Relaxed structures from a DFT study of dicobalt hexacarbonyl tert-butylacetylene adsorbed on β-Si3N4(0001) with 6.0 OH and 6.0 NH per nm²

They can include metastable forms and reference structures, such as a clean host or a free molecule. Learned potentials proposed many of the starting structures, and made any amorphous part.

A slab (C12Co2H46N60O15Si45), relaxed in r2SCAN+rVV10 with the first 60 atoms held:
180
Lattice="13.1581 0 0 -6.5791 11.3953 0 0 0 32" pbc="T T F"
H 10.907 0.976 5
H 6.859 1.361 5
H 1.971 1.461 5
H 4.328 4.775 5
H 0.28 5.159 5
H 8.55 5.26 5
H -2.251 8.573 5
H 6.859 8.957 5
H 1.971 9.058 5
H 4.546 1.866 5.36
H -0.657 2.727 5.36
H 9.268 3.005 5.359
H -2.033 5.664 5.36
H 5.922 6.525 5.36
H 2.689 6.803 5.359
H 4.546 9.463 5.36
H -0.657 10.323 5.36
H -3.89 10.602 5.359
N 8.772 0 6.197
Si 10.487 0.212 6.197
Si 7.731 1.379 6.197
Si 1.52 2.207 6.197
N -0.203 2.392 6.197
N 4.609 2.426 6.197
N 8.752 2.779 6.197
N 2.193 3.798 6.197
Si 3.908 4.011 6.197
Si 1.152 5.177 6.197
Si 8.099 6.006 6.197
N -1.97 6.225 6.197
N 6.376 6.191 6.197
N 2.173 6.577 6.197
N -4.386 7.597 6.197
Si -2.672 7.809 6.197
Si 7.731 8.975 6.197
Si 1.52 9.804 6.197
N -0.203 9.989 6.197
N 4.609 10.023 6.197
N -4.406 10.375 6.197
N 4.386 0 7.649
N 10.985 1.02 7.649
N 1.97 1.372 7.649
N 6.782 1.406 7.649
Si 5.059 1.591 7.649
Si -1.152 2.42 7.649
Si 9.251 3.586 7.649
N -2.193 3.799 7.649
N 4.406 4.818 7.649
N 0.203 5.205 7.649
N 8.549 5.171 7.649
Si -1.52 5.389 7.649
Si 5.427 6.218 7.649
Si 2.672 7.384 7.649
N 4.386 7.597 7.649
N -2.173 8.617 7.649
N 1.97 8.969 7.649
N 6.782 9.003 7.649
Si 5.059 9.188 7.649
Si -1.152 10.017 7.649
Si -3.908 11.183 7.649
N 8.772 0 9.117
Si 10.492 0.199 9.097
Si 7.74 1.391 9.099
Si 1.504 2.208 9.098
N -0.222 2.399 9.1
N 4.615 2.407 9.101
N 8.764 2.792 9.102
N 2.193 3.797 9.117
Si 3.913 3.995 9.094
Si 1.16 5.188 9.098
Si 8.085 6.009 9.098
N -1.966 6.207 9.101
N 6.358 6.198 9.1
N 2.186 6.59 9.101
N -4.386 7.598 9.118
Si -2.665 7.796 9.099
Si 7.741 8.989 9.097
Si 1.504 9.807 9.096
N -0.221 9.993 9.101
N 4.613 10.005 9.1
N -4.392 10.388 9.1
N 10.994 0.999 10.546
N 1.942 1.374 10.549
N 4.412 4.797 10.538
N 0.218 5.222 10.549
N -2.164 8.593 10.55
N 1.946 8.974 10.546
N 6.798 9.025 10.546
N 6.8 1.423 10.551
Si 5.08 1.588 10.568
Si -1.165 2.408 10.564
Si 9.241 3.606 10.568
N 8.524 5.177 10.55
Si -1.502 5.388 10.567
Si 5.414 6.204 10.563
Si 2.662 7.402 10.567
Si 5.078 9.186 10.564
Si -1.163 10.001 10.566
Si -3.912 11.202 10.565
N 4.388 0 10.666
N 10.962 3.8 10.668
N 4.385 7.598 10.673
Si 10.468 0.231 12.012
Si 7.727 1.361 12.02
Si 1.537 2.213 12.018
N -0.168 2.415 11.97
N 4.574 2.455 11.963
N 8.743 2.741 11.973
Si 3.884 4.019 11.999
Si 1.147 5.154 12.015
Si 8.12 6.018 12.017
N 6.414 6.213 11.97
N -2.005 6.25 11.97
N 2.164 6.536 11.974
Si -2.687 7.822 12.018
Si 7.733 8.957 12.01
Si 1.54 9.82 12.009
N -0.162 10.009 11.97
N 4.571 10.049 11.97
N -4.402 10.332 11.97
N 8.774 0.004 12.135
N 2.189 3.796 12.135
N -4.386 7.6 12.137
H -0.473 3.126 12.635
H 2.933 6.433 12.637
H 6.117 6.93 12.633
H 4.097 9.43 12.628
H -3.636 10.243 12.638
H -0.479 10.703 12.646
H 4.165 1.839 12.664
H 9.5 2.671 12.652
H -2.441 5.63 12.652
H 5.249 5.231 13.196
H 6.021 9.557 13.24
H 1.864 0.441 13.261
O 10.919 1.1 13.318
O 6.775 1.286 13.342
O 2.055 1.389 13.325
H 11.839 1.403 13.252
H 8.402 4.277 13.332
O 4.332 4.919 13.279
O 0.185 5.09 13.333
O 8.646 5.214 13.337
H -0.501 5.772 13.339
H 1.862 8.055 13.267
O -2.249 8.688 13.329
O 6.745 8.912 13.309
H -1.32 8.96 13.308
O 2.086 8.999 13.313
H 6.132 2.002 13.421
H 4.416 7.491 14.146
H 4.9 10.397 14.997
O 6.442 3.978 15.244
C 4.469 7.353 15.215
O 0.766 7.335 15.5
C 6.166 4.991 15.702
O 3.106 3.631 15.767
O 8.265 7.915 15.783
H 2.586 9.878 15.785
C 1.784 7.001 15.905
C 3.197 4.738 16.027
C 7.266 7.411 16.008
H 6.329 9.981 15.968
C 5.303 10.347 16.01
Co 5.776 6.574 16.419
C 4.47 8.055 16.357
H 5.315 11.364 16.409
Co 3.331 6.457 16.508
C 2.968 9.96 16.804
C 4.417 9.456 16.893
H 2.932 11.01 17.102
H 2.316 9.391 17.47
C 6.034 6.378 18.17
C 3.02 6.464 18.265
C 4.9 9.521 18.341
H 5.951 9.236 18.415
H 4.795 10.538 18.722
H 4.318 8.858 18.983
O 6.181 6.25 19.295
O 2.8 6.493 19.385

A slab (C12Co2H46N60O15Si45), relaxed in r2SCAN+rVV10 with the first 60 atoms held:
180
Lattice="13.1581 0 0 -6.5791 11.3953 0 0 0 32" pbc="T T F"
H 10.907 0.976 5
H 6.859 1.361 5
H 1.971 1.461 5
H 4.328 4.775 5
H 0.28 5.159 5
H 8.55 5.26 5
H -2.251 8.573 5
H 6.859 8.957 5
H 1.971 9.058 5
H 4.546 1.866 5.36
H -0.657 2.727 5.36
H 9.268 3.005 5.359
H -2.033 5.664 5.36
H 5.922 6.525 5.36
H 2.689 6.803 5.359
H 4.546 9.463 5.36
H -0.657 10.323 5.36
H -3.89 10.602 5.359
N 8.772 0 6.197
Si 10.487 0.212 6.197
Si 7.731 1.379 6.197
Si 1.52 2.207 6.197
N -0.203 2.392 6.197
N 4.609 2.426 6.197
N 8.752 2.779 6.197
N 2.193 3.798 6.197
Si 3.908 4.011 6.197
Si 1.152 5.177 6.197
Si 8.099 6.006 6.197
N -1.97 6.225 6.197
N 6.376 6.191 6.197
N 2.173 6.577 6.197
N -4.386 7.597 6.197
Si -2.672 7.809 6.197
Si 7.731 8.975 6.197
Si 1.52 9.804 6.197
N -0.203 9.989 6.197
N 4.609 10.023 6.197
N -4.406 10.375 6.197
N 4.386 0 7.649
N 10.985 1.02 7.649
N 1.97 1.372 7.649
N 6.782 1.406 7.649
Si 5.059 1.591 7.649
Si -1.152 2.42 7.649
Si 9.251 3.586 7.649
N -2.193 3.799 7.649
N 4.406 4.818 7.649
N 0.203 5.205 7.649
N 8.549 5.171 7.649
Si -1.52 5.389 7.649
Si 5.427 6.218 7.649
Si 2.672 7.384 7.649
N 4.386 7.597 7.649
N -2.173 8.617 7.649
N 1.97 8.969 7.649
N 6.782 9.003 7.649
Si 5.059 9.188 7.649
Si -1.152 10.017 7.649
Si -3.908 11.183 7.649
N 8.771 -0.001 9.121
Si 10.492 0.197 9.094
Si 7.739 1.391 9.098
Si 1.506 2.211 9.099
N -0.22 2.398 9.101
N 4.614 2.41 9.1
N 8.766 2.791 9.101
N 2.194 3.8 9.115
Si 3.913 3.998 9.099
Si 1.161 5.189 9.098
Si 8.084 6.008 9.099
N -1.966 6.206 9.101
N 6.358 6.195 9.1
N 2.187 6.589 9.1
N -4.386 7.597 9.118
Si -2.666 7.794 9.099
Si 7.741 8.988 9.098
Si 1.502 9.806 9.095
N -0.223 9.996 9.1
N 4.613 10.005 9.1
N -4.396 10.39 9.101
N 10.995 0.995 10.542
N 6.797 1.426 10.55
N 4.418 4.794 10.549
N -2.164 8.591 10.55
N 1.94 8.97 10.545
N 6.799 9.018 10.547
N 1.946 1.383 10.551
Si 5.075 1.588 10.565
Si -1.161 2.405 10.567
Si 9.245 3.606 10.564
N 0.221 5.229 10.55
N 8.522 5.174 10.55
Si -1.499 5.387 10.567
Si 5.417 6.203 10.567
Si 2.668 7.4 10.564
Si 5.081 9.182 10.563
Si -1.174 10.005 10.56
Si -3.922 11.204 10.568
N 4.38 0.003 10.662
N -2.191 3.798 10.667
N 4.387 7.597 10.663
Si 10.47 0.222 12.001
Si 7.729 1.36 12.012
Si 1.54 2.22 12.019
N -0.165 2.408 11.977
N 4.576 2.446 11.973
N 8.755 2.733 11.968
Si 3.894 4.021 12.017
Si 1.155 5.16 12.018
Si 8.115 6.014 12.02
N -2.01 6.246 11.971
N 6.412 6.215 11.972
N 2.182 6.538 11.976
Si -2.689 7.822 12.02
Si 7.732 8.952 12.014
Si 1.525 9.811 12.002
N -0.174 10.023 11.963
N 4.569 10.043 11.969
N -4.419 10.331 11.96
N 2.196 3.803 12.125
N -4.385 7.594 12.145
N 2.191 11.391 12.142
H 4.123 1.826 12.643
H 9.525 2.643 12.632
H -0.473 3.111 12.65
H -2.466 5.625 12.639
H 2.954 6.439 12.637
H 6.098 6.913 12.646
H 4.11 9.42 12.634
H -0.482 10.732 12.628
H -3.698 10.32 12.678
H 1.887 8.019 13.205
H 6.031 9.551 13.244
O 10.902 1.109 13.299
O 6.772 1.305 13.336
O 2.092 1.441 13.342
H 11.824 1.407 13.264
H 6.055 1.957 13.307
H 8.445 4.239 13.26
O 4.327 4.884 13.329
O 0.181 5.114 13.324
H 5.242 5.198 13.3
O 8.642 5.186 13.324
H -0.545 5.754 13.269
O -2.228 8.683 13.328
O 6.75 8.904 13.317
H -1.311 8.99 13.255
O 2.03 8.977 13.309
H 1.722 0.566 13.5
H 2.433 11.218 14.538
O 4.269 7.749 14.899
O -0.021 0.036 15.199
C 4.228 8.708 15.526
H -0.145 10.307 15.612
C 2.704 11.062 15.567
O 11.468 2.81 15.737
H 1.309 8.212 15.734
C 5.646 10.951 15.701
C 10.774 2.06 16.251
Co 4.216 10.201 16.435
C -0.164 10.329 16.704
C 2.284 10.515 16.712
O 7.285 2.554 16.792
C 1.254 8.275 16.822
C 8.21 1.89 16.898
Co 9.648 0.903 17.01
H -1.022 9.749 17.05
H -0.304 11.363 17.022
H 0.379 7.715 17.159
H 2.144 7.806 17.244
C 1.133 9.737 17.278
C 4.678 9.637 18.065
C 9.964 0.914 18.768
C 1.105 9.798 18.804
O 4.958 9.266 19.108
H 0.284 9.19 19.188
H 2.036 9.419 19.23
H 0.962 10.823 19.15
O 10.167 0.906 19.892

A slab (C12Co2H46N60O15Si45), relaxed in r2SCAN+rVV10 with the first 60 atoms held:
180
Lattice="13.1581 0 0 -6.5791 11.3953 0 0 0 32" pbc="T T F"
H 10.907 0.976 5
H 6.859 1.361 5
H 1.971 1.461 5
H 4.328 4.775 5
H 0.28 5.159 5
H 8.55 5.26 5
H -2.251 8.573 5
H 6.859 8.957 5
H 1.971 9.058 5
H 4.546 1.866 5.36
H -0.657 2.727 5.36
H 9.268 3.005 5.359
H -2.033 5.664 5.36
H 5.922 6.525 5.36
H 2.689 6.803 5.359
H 4.546 9.463 5.36
H -0.657 10.323 5.36
H -3.89 10.602 5.359
N 8.772 0 6.197
Si 10.487 0.212 6.197
Si 7.731 1.379 6.197
Si 1.52 2.207 6.197
N -0.203 2.392 6.197
N 4.609 2.426 6.197
N 8.752 2.779 6.197
N 2.193 3.798 6.197
Si 3.908 4.011 6.197
Si 1.152 5.177 6.197
Si 8.099 6.006 6.197
N -1.97 6.225 6.197
N 6.376 6.191 6.197
N 2.173 6.577 6.197
N -4.386 7.597 6.197
Si -2.672 7.809 6.197
Si 7.731 8.975 6.197
Si 1.52 9.804 6.197
N -0.203 9.989 6.197
N 4.609 10.023 6.197
N -4.406 10.375 6.197
N 4.386 0 7.649
N 10.985 1.02 7.649
N 1.97 1.372 7.649
N 6.782 1.406 7.649
Si 5.059 1.591 7.649
Si -1.152 2.42 7.649
Si 9.251 3.586 7.649
N -2.193 3.799 7.649
N 4.406 4.818 7.649
N 0.203 5.205 7.649
N 8.549 5.171 7.649
Si -1.52 5.389 7.649
Si 5.427 6.218 7.649
Si 2.672 7.384 7.649
N 4.386 7.597 7.649
N -2.173 8.617 7.649
N 1.97 8.969 7.649
N 6.782 9.003 7.649
Si 5.059 9.188 7.649
Si -1.152 10.017 7.649
Si -3.908 11.183 7.649
N 8.772 -0.001 9.119
Si 10.492 0.197 9.099
Si 7.74 1.39 9.097
Si 1.503 2.209 9.095
N -0.222 2.398 9.099
N 4.613 2.408 9.101
N 8.764 2.792 9.099
N 2.192 3.798 9.121
Si 3.913 3.995 9.096
Si 1.161 5.19 9.098
Si 8.085 6.009 9.098
N -1.964 6.208 9.1
N 6.359 6.195 9.1
N 2.187 6.59 9.101
N -4.385 7.598 9.115
Si -2.665 7.796 9.099
Si 7.74 8.987 9.098
Si 1.504 9.806 9.099
N -0.222 9.994 9.101
N 4.614 10.004 9.101
N -4.393 10.389 9.101
N 10.995 0.994 10.549
N 1.942 1.376 10.545
N 6.799 1.424 10.547
N 4.416 4.794 10.545
N 8.524 5.176 10.548
N 6.801 9.023 10.55
Si 5.08 1.585 10.564
Si -1.171 2.406 10.56
Si 9.24 3.605 10.565
N 0.22 5.226 10.55
Si -1.503 5.385 10.563
Si 5.418 6.204 10.565
Si 2.667 7.406 10.563
N -2.161 8.59 10.551
N 1.942 8.973 10.551
Si 5.082 9.186 10.567
Si -1.164 10.001 10.568
Si -3.915 11.199 10.568
N 4.385 0 10.665
N 10.962 3.799 10.659
N 4.388 7.597 10.666
Si 10.471 0.224 12.019
Si 7.735 1.357 12.013
Si 1.528 2.218 12.004
N -0.171 2.425 11.963
N 4.569 2.446 11.971
N 8.75 2.733 11.96
Si 3.892 4.021 12.006
Si 1.151 5.161 12.014
Si 8.119 6.014 12.017
N -2.005 6.239 11.972
N 6.413 6.205 11.974
N 2.179 6.533 11.969
Si -2.686 7.815 12.018
Si 7.734 8.953 12.018
Si 1.535 9.814 12.02
N -0.168 10.015 11.973
N 4.572 10.045 11.969
N -4.405 10.333 11.976
N 2.193 3.799 12.148
N -4.383 7.594 12.126
N 2.195 11.393 12.145
H 4.106 1.822 12.633
H -0.481 3.129 12.632
H -2.467 5.619 12.637
H 2.951 6.441 12.628
H 6.111 6.919 12.638
H 4.126 9.425 12.643
H -0.485 10.711 12.649
H 9.488 2.694 12.661
H -3.646 10.257 12.655
H 6.027 1.958 13.224
H 1.866 8.033 13.245
H 1.859 0.444 13.258
O 10.928 1.087 13.326
O 6.755 1.321 13.315
O 2.042 1.396 13.312
H 11.847 1.391 13.259
O 4.333 4.903 13.309
O 0.19 5.115 13.334
H 5.259 5.193 13.259
O 8.662 5.223 13.336
H -0.542 5.75 13.28
O -2.25 8.666 13.334
O 6.757 8.886 13.322
H -1.341 8.999 13.299
O 2.059 8.981 13.323
H 6.06 9.559 13.306
H 8.354 4.311 13.418
O 4.36 0.013 14.673
H 2.486 3.626 14.669
O 6.513 3.773 15.236
C 4.326 0.92 15.373
C 5.625 3.231 15.717
C 2.776 3.358 15.672
H 3.899 6.135 15.741
O -5.311 11.144 15.741
C 1.523 0.738 16.255
Co 4.275 2.364 16.407
O -0.701 3.483 16.647
H 1.449 5.958 16.58
C 0.328 3.02 16.833
H 5.216 5.635 16.815
C 4.208 6.051 16.785
C 3.079 3.865 16.873
Co 1.904 2.292 17.034
H 4.245 7.051 17.222
C 3.224 5.179 17.581
C 1.848 5.862 17.592
C 4.929 1.893 17.998
H 1.939 6.86 18.025
H 1.135 5.294 18.193
C 1.974 1.968 18.791
O 5.333 1.59 19.023
H 4.714 4.537 19.024
C 3.729 5.007 19.011
H 3.813 5.981 19.497
H 3.047 4.393 19.6
O 2.003 1.768 19.915

A slab (C12Co2H46N60O15Si45), relaxed in r2SCAN+rVV10 with the first 60 atoms held:
180
Lattice="13.1581 0 0 -6.5791 11.3953 0 0 0 32" pbc="T T F"
H 10.907 0.976 5
H 6.859 1.361 5
H 1.971 1.461 5
H 4.328 4.775 5
H 0.28 5.159 5
H 8.55 5.26 5
H -2.251 8.573 5
H 6.859 8.957 5
H 1.971 9.058 5
H 4.546 1.866 5.36
H -0.657 2.727 5.36
H 9.268 3.005 5.359
H -2.033 5.664 5.36
H 5.922 6.525 5.36
H 2.689 6.803 5.359
H 4.546 9.463 5.36
H -0.657 10.323 5.36
H -3.89 10.602 5.359
N 8.772 0 6.197
Si 10.487 0.212 6.197
Si 7.731 1.379 6.197
Si 1.52 2.207 6.197
N -0.203 2.392 6.197
N 4.609 2.426 6.197
N 8.752 2.779 6.197
N 2.193 3.798 6.197
Si 3.908 4.011 6.197
Si 1.152 5.177 6.197
Si 8.099 6.006 6.197
N -1.97 6.225 6.197
N 6.376 6.191 6.197
N 2.173 6.577 6.197
N -4.386 7.597 6.197
Si -2.672 7.809 6.197
Si 7.731 8.975 6.197
Si 1.52 9.804 6.197
N -0.203 9.989 6.197
N 4.609 10.023 6.197
N -4.406 10.375 6.197
N 4.386 0 7.649
N 10.985 1.02 7.649
N 1.97 1.372 7.649
N 6.782 1.406 7.649
Si 5.059 1.591 7.649
Si -1.152 2.42 7.649
Si 9.251 3.586 7.649
N -2.193 3.799 7.649
N 4.406 4.818 7.649
N 0.203 5.205 7.649
N 8.549 5.171 7.649
Si -1.52 5.389 7.649
Si 5.427 6.218 7.649
Si 2.672 7.384 7.649
N 4.386 7.597 7.649
N -2.173 8.617 7.649
N 1.97 8.969 7.649
N 6.782 9.003 7.649
Si 5.059 9.188 7.649
Si -1.152 10.017 7.649
Si -3.908 11.183 7.649
N 8.772 0 9.119
Si 10.492 0.197 9.099
Si 7.74 1.391 9.098
Si 1.503 2.209 9.095
N -0.222 2.398 9.099
N 4.613 2.408 9.101
N 8.764 2.792 9.099
N 2.192 3.799 9.121
Si 3.913 3.995 9.095
Si 1.161 5.19 9.098
Si 8.085 6.009 9.098
N -1.965 6.208 9.1
N 6.359 6.196 9.1
N 2.187 6.59 9.101
N -4.385 7.598 9.116
Si -2.665 7.796 9.099
Si 7.74 8.987 9.098
Si 1.503 9.806 9.099
N -0.222 9.994 9.101
N 4.614 10.005 9.101
N -4.393 10.388 9.101
N 10.994 0.994 10.549
N 1.942 1.375 10.543
N 6.799 1.425 10.549
N 4.416 4.794 10.544
N 0.219 5.226 10.55
N 8.524 5.176 10.549
N 6.801 9.022 10.55
Si 5.08 1.585 10.564
Si -1.171 2.406 10.56
Si 9.24 3.605 10.565
Si -1.503 5.386 10.564
Si 5.417 6.204 10.565
Si 2.666 7.406 10.563
N -2.161 8.591 10.551
N 1.941 8.973 10.551
Si 5.082 9.186 10.567
Si -1.164 10.001 10.568
Si -3.915 11.198 10.567
N 4.385 0 10.665
N 10.962 3.8 10.66
N 4.388 7.597 10.667
Si 10.47 0.224 12.019
Si 7.734 1.358 12.016
Si 1.528 2.217 12.001
N -0.172 2.425 11.963
N 4.569 2.446 11.971
N 8.751 2.733 11.962
Si 3.891 4.021 12.005
Si 1.151 5.161 12.012
Si 8.118 6.013 12.017
N -2.004 6.24 11.973
N 6.412 6.206 11.974
N 2.178 6.533 11.968
Si -2.686 7.816 12.018
Si 7.734 8.952 12.017
Si 1.535 9.815 12.021
N -0.168 10.016 11.973
N 4.571 10.046 11.968
N -4.406 10.333 11.975
N 2.192 3.798 12.144
N -4.384 7.594 12.127
N 2.194 11.394 12.146
H 4.107 1.823 12.634
H -0.48 3.128 12.633
H -2.466 5.62 12.638
H 2.951 6.44 12.627
H 6.11 6.918 12.639
H 4.127 9.425 12.643
H -0.485 10.712 12.649
H 9.493 2.688 12.658
H -3.645 10.255 12.653
H 1.86 0.44 13.249
H 6.029 1.961 13.237
H 1.865 8.034 13.247
O 10.927 1.088 13.326
O 6.756 1.324 13.32
O 2.043 1.392 13.306
H 11.846 1.391 13.261
O 4.329 4.904 13.308
O 0.193 5.112 13.336
H 5.255 5.193 13.264
O 8.659 5.219 13.335
H -0.54 5.746 13.286
O -2.251 8.672 13.333
O 6.757 8.886 13.322
H -1.341 9 13.299
O 2.06 8.982 13.323
H 6.062 9.56 13.309
H 8.368 4.301 13.399
H 2.42 3.638 14.594
O 4.338 0.057 14.747
O 6.427 3.817 15.315
C 4.258 0.974 15.431
C 2.669 3.396 15.613
H 3.718 6.194 15.644
O -5.369 11.157 15.724
C 5.519 3.292 15.777
C 1.426 0.771 16.218
Co 4.145 2.437 16.435
O -0.848 3.495 16.388
H 1.253 5.981 16.4
C 0.174 3.054 16.649
C 3.999 6.14 16.697
C 2.913 3.936 16.812
H 5.011 5.74 16.763
Co 1.747 2.355 16.962
H 4.009 7.151 17.111
C 1.617 5.926 17.428
C 3.007 5.271 17.486
H 1.675 6.939 17.831
H 0.895 5.363 18.022
C 4.729 2.017 18.066
C 1.737 2.091 18.73
C 3.465 5.151 18.936
H 4.458 4.702 18.996
O 5.086 1.75 19.117
H 3.513 6.14 19.396
H 2.776 4.54 19.52
O 1.719 1.927 19.86
